Relaxed structures from a DFT study of an ordered alloy with Mg on 1 of 8 Al sites in AlN (P63mc); wurtzite structure, neutral Al7MgN8 cell of symmetry P3m1, in shear on (10-10) along [-12-10]

They can include metastable forms, forms that only their symmetry keeps from distorting, and reference structures, such as a clean host or a free molecule. Many lattices were held, and may come from another functional.

The crystal with its guest (Al7MgN8, net moment 1 μB), relaxed in r2SCAN with the lattice free:
{"group": "P3m1", "cell": {"a": 6.266, "c": 5.037}, "sites": [["Al", "1a", 0, 0, 0.5028], ["Al", "3d", 0.0038, 0.5019, 0.5024], ["Al", "3d", 0.1656, 0.3312, 0.9999], ["Mg", "1c", "2/3", "1/3", 0.0036], ["N", "1a", 0, 0, 0.1226], ["N", "1c", "2/3", "1/3", 0.5903], ["N", "3d", 0.0242, 0.5121, 0.1287], ["N", "3d", 0.1658, 0.3315, 0.6239]]}

The crystal with its guest (7 Al, 1 Mg and 8 N atoms, net moment 1 μB), relaxed in r2SCAN with its shear strain held at 1.4% and its other strains free:
16
Lattice="0.012 5.0348 0 -3.0571 -0.0003 5.4283 3.209 -0.0003 5.4283" pbc="T T T"
Al 0.001 2.491 1.825
N -0.099 4.38 1.894
Al 0.081 0.003 3.645
N 0.075 1.892 3.629
N -1.488 4.387 4.39
Al -1.501 2.506 4.501
Al 1.642 2.502 4.524
N 1.652 4.417 4.525
Al 1.64 -0.001 6.322
N 1.661 1.893 6.324
N -1.481 2.066 6.332
Mg -1.459 5.015 6.33
Al 0.114 2.518 7.245
N 0.203 4.394 7.288
N 0.133 1.894 9.046
Al 0.148 5.031 9.033

The crystal with its guest (7 Al, 1 Mg and 8 N atoms, net moment 1 μB), relaxed in r2SCAN with its shear strain held at 3.5% and its other strains free:
16
Lattice="0.0181 5.0315 0 -2.9419 -0.001 5.4324 3.3217 -0.001 5.4324" pbc="T T T"
Al 0.037 2.483 1.828
N -0.066 4.376 1.9
N 0.165 1.89 3.631
Al 0.167 0.003 3.652
N -1.398 4.385 4.39
Al -1.408 2.503 4.503
Al 1.738 2.499 4.529
N 1.744 4.414 4.532
N 1.804 1.891 6.328
N -1.337 2.067 6.334
Mg -1.307 5.01 6.331
Al 1.787 5.029 6.328
Al 0.264 2.52 7.251
N 0.345 4.393 7.293
Al 0.349 5.024 9.034
N 0.336 1.892 9.051

The crystal with its guest (7 Al, 1 Mg and 8 N atoms, net moment 1 μB), relaxed in r2SCAN with its shear strain held at 7% and its other strains free:
16
Lattice="0.022 5.0259 0 -2.743 -0.0036 5.4475 3.5026 -0.0036 5.4475" pbc="T T T"
Al 0.098 2.475 1.834
N -0.011 4.37 1.909
N 0.308 1.886 3.634
Al 0.301 0.001 3.66
N -1.257 4.38 4.406
Al -1.252 2.498 4.517
Al 1.886 2.493 4.545
N 1.88 4.407 4.552
N 2.039 1.885 6.342
N -1.089 2.065 6.345
Mg -1.057 5 6.343
Al 2.011 5.019 6.345
Al 0.514 2.516 7.276
N 0.585 4.387 7.324
N 0.669 1.887 9.073
Al 0.673 5.013 9.058

The crystal with its guest (7 Al, 1 Mg and 8 N atoms, net moment 1 μB), relaxed in r2SCAN with its shear strain held at 10.5% and its other strains free:
16
Lattice="0.0233 5.0186 0 -2.5361 -0.0057 5.4725 3.6756 -0.0057 5.4725" pbc="T T T"
Al 0.16 2.467 1.841
N 0.046 4.365 1.921
N 0.45 1.883 3.637
Al 0.43 -0.002 3.669
N -1.116 4.375 4.434
Al -1.093 2.493 4.541
Al 2.027 2.488 4.57
N 2.003 4.4 4.585
N 2.27 1.88 6.363
N -0.835 2.061 6.362
Mg -0.804 4.987 6.363
Al 2.231 5.008 6.372
Al 0.764 2.508 7.316
N 0.826 4.378 7.376
N 0.999 1.882 9.108
Al 0.992 5.002 9.103

The crystal with its guest (7 Al, 1 Mg and 8 N atoms, net moment 1 μB), relaxed in r2SCAN with its shear strain held at 14% and its other strains free:
16
Lattice="0.0234 5.0071 0 -2.3244 -0.0073 5.5029 3.8438 -0.0073 5.5029" pbc="T T T"
Al 0.223 2.457 1.852
N 0.103 4.356 1.936
N 0.591 1.878 3.639
Al 0.585 5.001 3.679
N -0.975 4.366 4.468
Al -0.932 2.485 4.569
Al 2.162 2.479 4.602
N 2.122 4.391 4.631
N 2.499 1.876 6.389
N -0.579 2.058 6.38
Mg -0.547 4.969 6.383
Al 2.448 4.994 6.408
Al 1.011 2.499 7.365
N 1.064 4.368 7.439
N 1.329 1.876 9.15
Al 1.307 4.987 9.156

The crystal with its guest (7 Al, 1 Mg and 8 N atoms, net moment 1 μB), relaxed in r2SCAN with its shear strain held at 17.5% and its other strains free:
16
Lattice="0.0213 4.9923 0 -2.1072 -0.0081 5.5364 4.0064 -0.0081 5.5364" pbc="T T T"
Al 0.287 2.446 1.861
N 0.161 4.346 1.951
N 0.73 1.875 3.639
Al 0.711 4.984 3.684
N -0.833 4.356 4.507
Al -0.77 2.476 4.601
Al 2.289 2.47 4.641
N 2.231 4.382 4.685
N 2.726 1.872 6.418
N -0.316 2.053 6.397
Mg -0.285 4.945 6.399
Al 2.664 4.976 6.449
Al 1.257 2.487 7.421
N 1.301 4.356 7.513
N 1.655 1.871 9.199
Al 1.619 4.97 9.218

The crystal with its guest (7 Al, 1 Mg and 8 N atoms, net moment 0.9 μB), relaxed in r2SCAN with its shear strain held at 24.5% and its other strains free:
16
Lattice="0.0157 4.9443 0 -1.6577 -0.0089 5.5997 4.3165 -0.0089 5.5997" pbc="T T T"
Al 0.434 2.419 1.865
N 0.301 4.316 1.964
N 1.004 1.867 3.613
Al 0.961 4.927 3.664
Al -0.455 2.444 4.65
N -0.552 4.322 4.574
Al 2.5 2.439 4.753
N 2.415 4.359 4.824
N 0.241 2.044 6.395
Mg 0.288 4.853 6.378
N 3.181 1.862 6.487
Al 3.105 4.922 6.542
Al 1.746 2.449 7.555
N 1.77 4.322 7.675
N 2.281 1.86 9.306
Al 2.223 4.921 9.35

The crystal with its guest (7 Al, 1 Mg and 8 N atoms, net moment 0.9 μB), relaxed in r2SCAN with its shear strain held at 22.75% and its other strains free:
16
Lattice="0.0175 4.9588 0 -1.773 -0.0084 5.5846 4.2419 -0.0084 5.5846" pbc="T T T"
Al 0.393 2.426 1.868
N 0.261 4.325 1.966
N 0.938 1.869 3.625
Al 0.9 4.944 3.676
Al -0.533 2.454 4.641
N -0.622 4.333 4.56
Al 2.458 2.45 4.717
N 2.376 4.365 4.783
N 0.094 2.046 6.403
Mg 0.135 4.884 6.395
N 3.067 1.865 6.466
Al 2.993 4.938 6.516
Al 1.624 2.462 7.515
N 1.654 4.332 7.632
N 2.131 1.864 9.274
Al 2.076 4.936 9.315

The crystal with its guest (7 Al, 1 Mg and 8 N atoms, net moment 1 μB), relaxed in r2SCAN with its shear strain held at 21% and its other strains free:
16
Lattice="0.0176 4.9718 0 -1.8855 -0.0082 5.5698 4.1645 -0.0082 5.5698" pbc="T T T"
Al 0.356 2.434 1.868
N 0.225 4.333 1.963
N 0.87 1.871 3.633
Al 0.836 4.96 3.682
N -0.694 4.342 4.544
Al -0.611 2.462 4.629
Al 2.406 2.458 4.69
N 2.329 4.371 4.749
N -0.047 2.049 6.405
Mg -0.011 4.909 6.402
N 2.952 1.868 6.45
Al 2.881 4.953 6.494
Al 1.501 2.472 7.484
N 1.535 4.341 7.592
N 1.975 1.866 9.25
Al 1.924 4.949 9.283

The crystal with its guest (Al7MgN8, net moment 1 μB), relaxed in PBEsol with the lattice free:
{"group": "P3m1", "cell": {"a": 6.289, "c": 5.037}, "sites": [["Al", "1a", 0, 0, 0.5032], ["Al", "3d", 0.0044, 0.5022, 0.5023], ["Al", "3d", 0.1658, 0.3316, 0.0009], ["Mg", "1c", "2/3", "1/3", 0.005], ["N", "1a", 0, 0, 0.1224], ["N", "1c", "2/3", "1/3", 0.5891], ["N", "3d", 0.0234, 0.5117, 0.128], ["N", "3d", 0.1657, 0.3315, 0.6235]]}

The crystal with its guest (7 Al, 1 Mg and 8 N atoms, net moment 1 μB), relaxed in PBEsol with its shear strain held at 1.4% and its other strains free:
16
Lattice="0.005 5.0358 0 -3.0677 -0.0001 5.4477 3.2202 -0.0001 5.4477" pbc="T T T"
Al 0.002 2.502 1.829
N -0.09 4.39 1.883
N 0.069 1.896 3.637
Al 0.071 5.032 3.641
N -1.511 4.391 4.412
Al -1.51 2.506 4.515
Al 1.637 2.501 4.54
N 1.636 4.419 4.54
N 1.669 1.896 6.345
Al 1.664 5.031 6.346
N -1.476 2.069 6.355
Mg -1.47 5.01 6.355
Al 0.121 2.51 7.276
N 0.207 4.393 7.325
N 0.128 1.896 9.083
Al 0.13 5.03 9.079

The crystal with its guest (7 Al, 1 Mg and 8 N atoms, net moment 1 μB), relaxed in PBEsol with its shear strain held at 3.5% and its other strains free:
16
Lattice="0.0114 5.0323 0 -2.9513 -0.0004 5.4528 3.3326 -0.0004 5.4528" pbc="T T T"
Al 0.037 2.495 1.832
N -0.059 4.386 1.891
N 0.158 1.894 3.64
Al 0.163 5.028 3.65
N -1.42 4.389 4.417
Al -1.417 2.504 4.519
Al 1.732 2.499 4.545
N 1.73 4.416 4.547
N 1.812 1.894 6.35
N -1.331 2.07 6.359
Mg -1.318 5.005 6.359
Al 1.801 5.026 6.352
Al 0.27 2.512 7.283
N 0.35 4.393 7.33
N 0.331 1.895 9.089
Al 0.336 5.023 9.081

The crystal with its guest (7 Al, 1 Mg and 8 N atoms, net moment 1 μB), relaxed in PBEsol with its shear strain held at 7% and its other strains free:
16
Lattice="0.017 5.0243 0 -2.7505 -0.0023 5.4711 3.513 -0.0023 5.4711" pbc="T T T"
Al 0.097 2.485 1.839
N -0.005 4.379 1.905
N 0.304 1.891 3.645
Al 0.306 5.018 3.662
N -1.273 4.383 4.437
Al -1.26 2.497 4.536
Al 1.882 2.492 4.564
N 1.87 4.409 4.571
N 2.047 1.89 6.367
N -1.084 2.069 6.372
Mg -1.064 4.991 6.373
Al 2.026 5.014 6.373
Al 0.52 2.509 7.312
N 0.589 4.387 7.362
N 0.667 1.89 9.114
Al 0.667 5.009 9.107

The crystal with its guest (7 Al, 1 Mg and 8 N atoms, net moment 0.9 μB), relaxed in PBEsol with its shear strain held at 10.5% and its other strains free:
16
Lattice="0.0181 5.0178 0 -2.5422 -0.0046 5.495 3.6859 -0.0046 5.495" pbc="T T T"
Al 0.158 2.478 1.847
N 0.049 4.373 1.919
N 0.447 1.887 3.648
Al 0.44 5.009 3.672
N -1.131 4.378 4.464
Al -1.101 2.492 4.559
Al 2.022 2.486 4.588
N 1.995 4.402 4.606
N 2.279 1.886 6.386
N -0.83 2.064 6.387
Mg -0.81 4.979 6.391
Al 2.247 5.004 6.401
Al 0.767 2.502 7.349
N 0.828 4.379 7.41
N 1 1.884 9.146
Al 0.988 4.998 9.147

The crystal with its guest (7 Al, 1 Mg and 8 N atoms, net moment 0.8 μB), relaxed in PBEsol with its shear strain held at 14% and its other strains free:
16
Lattice="0.0169 5.0115 0 -2.3279 -0.0053 5.5207 3.8529 -0.0053 5.5207" pbc="T T T"
Al 0.222 2.473 1.854
N 0.105 4.369 1.934
N 0.59 1.886 3.647
Al 0.57 5.002 3.677
N -0.989 4.373 4.495
Al -0.941 2.488 4.585
Al 2.156 2.483 4.618
N 2.111 4.399 4.647
N 2.508 1.883 6.406
N -0.571 2.058 6.399
Mg -0.552 4.97 6.405
Al 2.465 4.996 6.433
Al 1.013 2.497 7.391
N 1.065 4.372 7.468
N 1.33 1.881 9.181
Al 1.305 4.992 9.192

The crystal with its guest (7 Al, 1 Mg and 8 N atoms, net moment 0.7 μB), relaxed in PBEsol with its shear strain held at 17.5% and its other strains free:
16
Lattice="0.0142 5.0019 0 -2.108 -0.0044 5.5482 4.0143 -0.0044 5.5482" pbc="T T T"
Al 0.288 2.469 1.859
N 0.163 4.364 1.947
N 0.731 1.886 3.642
Al 0.697 4.991 3.677
N -0.849 4.366 4.529
Al -0.78 2.482 4.612
Al 2.281 2.479 4.654
N 2.218 4.395 4.699
N 2.737 1.883 6.429
N -0.304 2.052 6.406
Mg -0.286 4.956 6.413
Al 2.681 4.987 6.469
Al 1.257 2.491 7.439
N 1.299 4.366 7.535
N 1.656 1.88 9.219
Al 1.617 4.984 9.243

The crystal with its guest (7 Al, 1 Mg and 8 N atoms, net moment 0.5 μB), relaxed in PBEsol with its shear strain held at 21% and its other strains free:
16
Lattice="0.0111 4.9846 0 -1.8843 -0.005 5.5735 4.1718 -0.005 5.5735" pbc="T T T"
Al 0.36 2.461 1.859
N 0.228 4.354 1.954
N 0.871 1.884 3.628
Al 0.825 4.971 3.668
Al -0.622 2.469 4.635
N -0.709 4.353 4.559
Al 2.393 2.468 4.699
N 2.315 4.386 4.759
N -0.027 2.043 6.401
Mg -0.007 4.925 6.404
N 2.965 1.88 6.452
Al 2.901 4.966 6.508
Al 1.501 2.478 7.492
N 1.53 4.352 7.604
N 1.976 1.875 9.258
Al 1.922 4.966 9.295

The crystal with its guest (7 Al, 1 Mg and 8 N atoms, net moment 0.3 μB), relaxed in PBEsol with its shear strain held at 24.5% and its other strains free:
16
Lattice="0.0122 4.9553 0 -1.6557 -0.0045 5.5976 4.3245 -0.0045 5.5976" pbc="T T T"
Al 0.443 2.444 1.848
N 0.308 4.334 1.946
N 1.013 1.88 3.597
Al 0.965 4.936 3.637
Al -0.463 2.448 4.645
N -0.557 4.332 4.575
Al 2.481 2.447 4.769
N 2.401 4.375 4.837
N 0.271 2.04 6.375
Mg 0.303 4.869 6.366
N 3.193 1.875 6.489
Al 3.123 4.934 6.556
Al 1.743 2.457 7.564
N 1.759 4.335 7.686
N 2.281 1.87 9.315
Al 2.223 4.939 9.358

The crystal with its guest (7 Al, 1 Mg and 8 N atoms, net moment 0.3 μB), relaxed in PBEsol with its shear strain held at 22.75% and its other strains free:
16
Lattice="0.0111 4.973 0 -1.7707 -0.0036 5.5857 4.2489 -0.0036 5.5857" pbc="T T T"
Al 0.399 2.455 1.856
N 0.266 4.347 1.953
N 0.941 1.883 3.616
Al 0.892 4.958 3.657
Al -0.542 2.461 4.644
N -0.635 4.345 4.571
Al 2.442 2.461 4.727
N 2.36 4.383 4.795
N 0.117 2.042 6.393
Mg 0.143 4.905 6.392
N 3.079 1.88 6.466
Al 3.011 4.955 6.53
Al 1.622 2.471 7.523
N 1.645 4.346 7.643
N 2.132 1.875 9.282
Al 2.074 4.957 9.324

The crystal with its guest (7 Al, 1 Mg and 8 N atoms, net moment 0.5 μB), relaxed in PBEsol with its shear strain held at 20.02% and its other strains free:
16
Lattice="0.0118 4.9914 0 -1.9471 -0.0029 5.5665 4.1278 -0.0029 5.5665" pbc="T T T"
Al 0.34 2.465 1.859
N 0.21 4.359 1.952
N 0.833 1.886 3.632
Al 0.788 4.98 3.671
Al -0.665 2.476 4.628
N -0.748 4.359 4.55
Al 2.363 2.474 4.685
N 2.287 4.392 4.742
N 2.901 1.883 6.446
N -0.105 2.048 6.403
Mg -0.086 4.939 6.408
Al 2.838 4.977 6.498
Al 1.432 2.485 7.477
N 1.465 4.36 7.585
N 1.887 1.88 9.247
Al 1.836 4.977 9.281

The crystal with its guest (Al7MgN8, net moment 1 μB), relaxed in RPBE with the lattice free:
{"group": "P3m1", "cell": {"a": 6.354, "c": 5.105}, "sites": [["Al", "1a", 0, 0, 0.5033], ["Al", "3d", 0.0044, 0.5022, 0.5017], ["Al", "3d", 0.1659, 0.3317, 0.0006], ["Mg", "1c", "2/3", "1/3", 0.0037], ["N", "1a", 0, 0, 0.1229], ["N", "1c", "2/3", "1/3", 0.5885], ["N", "3d", 0.0241, 0.512, 0.1287], ["N", "3d", 0.1658, 0.3315, 0.6242]]}

The crystal with its guest (7 Al, 1 Mg and 8 N atoms, net moment 1 μB), relaxed in RPBE with its shear strain held at 1.4% and its other strains free:
16
Lattice="0.0057 5.1043 0 -3.0995 -0.0002 5.504 3.2536 -0.0002 5.504" pbc="T T T"
Al 0.003 2.538 1.848
N -0.095 4.446 1.905
N 0.07 1.918 3.675
Al 0.072 5.102 3.68
N -1.526 4.447 4.454
Al -1.525 2.543 4.563
Al 1.655 2.535 4.587
N 1.654 4.477 4.587
N 1.686 1.918 6.411
N -1.492 2.101 6.421
Mg -1.484 5.085 6.421
Al 1.68 5.101 6.413
Al 0.122 2.548 7.35
N 0.212 4.449 7.401
N 0.13 1.918 9.177
Al 0.133 5.099 9.171

The crystal with its guest (7 Al, 1 Mg and 8 N atoms, net moment 1 μB), relaxed in RPBE with its shear strain held at 3.5% and its other strains free:
16
Lattice="0.0127 5.1012 0 -2.9821 -0.0007 5.5089 3.3673 -0.0007 5.5089" pbc="T T T"
Al 0.039 2.53 1.851
N -0.063 4.441 1.914
N 0.16 1.916 3.678
Al 0.166 5.1 3.689
N -1.433 4.446 4.458
Al -1.43 2.541 4.566
Al 1.753 2.532 4.592
N 1.75 4.474 4.594
N 1.83 1.916 6.416
N -1.347 2.101 6.424
Mg -1.328 5.08 6.424
Al 1.817 5.096 6.419
Al 0.274 2.551 7.358
N 0.356 4.45 7.406
N 0.335 1.917 9.182
Al 0.342 5.093 9.172

The crystal with its guest (7 Al, 1 Mg and 8 N atoms, net moment 1 μB), relaxed in RPBE with its shear strain held at 7% and its other strains free:
16
Lattice="0.0185 5.0945 0 -2.7804 -0.003 5.5248 3.5508 -0.003 5.5248" pbc="T T T"
Al 0.1 2.52 1.857
N -0.007 4.434 1.926
N 0.307 1.912 3.681
Al 0.309 5.091 3.7
N -1.285 4.439 4.475
Al -1.271 2.535 4.58
Al 1.906 2.527 4.608
N 1.892 4.467 4.616
N 2.068 1.912 6.43
N -1.097 2.1 6.435
Mg -1.072 5.066 6.437
Al 2.044 5.086 6.437
Al 0.527 2.548 7.383
N 0.599 4.444 7.435
N 0.674 1.911 9.204
Al 0.675 5.08 9.194

The crystal with its guest (7 Al, 1 Mg and 8 N atoms, net moment 1 μB), relaxed in RPBE with its shear strain held at 10.5% and its other strains free:
16
Lattice="0.0198 5.0877 0 -2.5705 -0.0051 5.55 3.7261 -0.0051 5.55" pbc="T T T"
Al 0.163 2.513 1.865
N 0.049 4.429 1.94
N 0.451 1.908 3.685
Al 0.444 5.082 3.712
N -1.142 4.434 4.503
Al -1.11 2.529 4.603
Al 2.05 2.52 4.634
N 2.019 4.459 4.65
N 2.302 1.906 6.452
N -0.842 2.097 6.452
Mg -0.817 5.056 6.456
Al 2.266 5.075 6.466
Al 0.78 2.543 7.422
N 0.841 4.437 7.485
N 1.009 1.906 9.238
Al 0.998 5.069 9.237

The crystal with its guest (7 Al, 1 Mg and 8 N atoms, net moment 0.9 μB), relaxed in RPBE with its shear strain held at 14% and its other strains free:
16
Lattice="0.0197 5.0802 0 -2.3559 -0.0067 5.5767 3.8967 -0.0067 5.5767" pbc="T T T"
Al 0.228 2.506 1.873
N 0.106 4.422 1.955
N 0.594 1.905 3.687
Al 0.575 5.072 3.719
N -0.998 4.429 4.535
Al -0.947 2.525 4.63
Al 2.188 2.516 4.663
N 2.14 4.454 4.692
N 2.534 1.903 6.473
N -0.582 2.091 6.466
Mg -0.558 5.044 6.472
Al 2.487 5.065 6.498
Al 1.03 2.536 7.465
N 1.081 4.429 7.542
N 1.344 1.901 9.275
Al 1.32 5.058 9.283

The crystal with its guest (7 Al, 1 Mg and 8 N atoms, net moment 0.9 μB), relaxed in RPBE with its shear strain held at 17.5% and its other strains free:
16
Lattice="0.0174 5.0695 0 -2.1361 -0.0067 5.6058 4.0621 -0.0067 5.6058" pbc="T T T"
Al 0.295 2.501 1.881
N 0.164 4.416 1.97
N 0.736 1.903 3.684
Al 0.703 5.06 3.723
N -0.856 4.421 4.57
Al -0.783 2.519 4.658
Al 2.317 2.511 4.698
N 2.252 4.448 4.743
N 2.765 1.9 6.497
N -0.317 2.085 6.477
Mg -0.293 5.027 6.484
Al 2.707 5.054 6.536
Al 1.278 2.529 7.513
N 1.32 4.42 7.609
N 1.675 1.898 9.315
Al 1.636 5.048 9.337

The crystal with its guest (7 Al, 1 Mg and 8 N atoms, net moment 0.7 μB), relaxed in RPBE with its shear strain held at 24.5% and its other strains free:
16
Lattice="0.0141 5.0307 0 -1.6804 -0.0061 5.6623 4.3767 -0.0061 5.6623" pbc="T T T"
Al 0.444 2.481 1.882
N 0.306 4.392 1.983
N 1.014 1.898 3.655
Al 0.958 5.016 3.702
N -0.569 4.394 4.635
Al -0.464 2.493 4.704
Al 2.534 2.487 4.8
N 2.444 4.432 4.874
N 0.25 2.074 6.468
Mg 0.285 4.953 6.462
N 3.229 1.894 6.556
Al 3.158 5.011 6.62
Al 1.775 2.5 7.633
N 1.799 4.393 7.76
N 2.312 1.89 9.409
Al 2.252 5.01 9.455

The crystal with its guest (7 Al, 1 Mg and 8 N atoms, net moment 0.8 μB), relaxed in RPBE with its shear strain held at 21% and its other strains free:
16
Lattice="0.0151 5.0536 0 -1.9106 -0.0051 5.6361 4.2218 -0.0051 5.6361" pbc="T T T"
Al 0.365 2.493 1.885
N 0.229 4.407 1.981
N 0.878 1.902 3.676
Al 0.83 5.043 3.72
N -0.713 4.411 4.606
Al -0.621 2.51 4.685
Al 2.436 2.503 4.742
N 2.354 4.442 4.804
N 2.995 1.899 6.525
N -0.041 2.081 6.482
Mg -0.016 5 6.485
Al 2.928 5.038 6.578
Al 1.526 2.519 7.569
N 1.559 4.41 7.684
N 2 1.896 9.36
Al 1.947 5.034 9.395
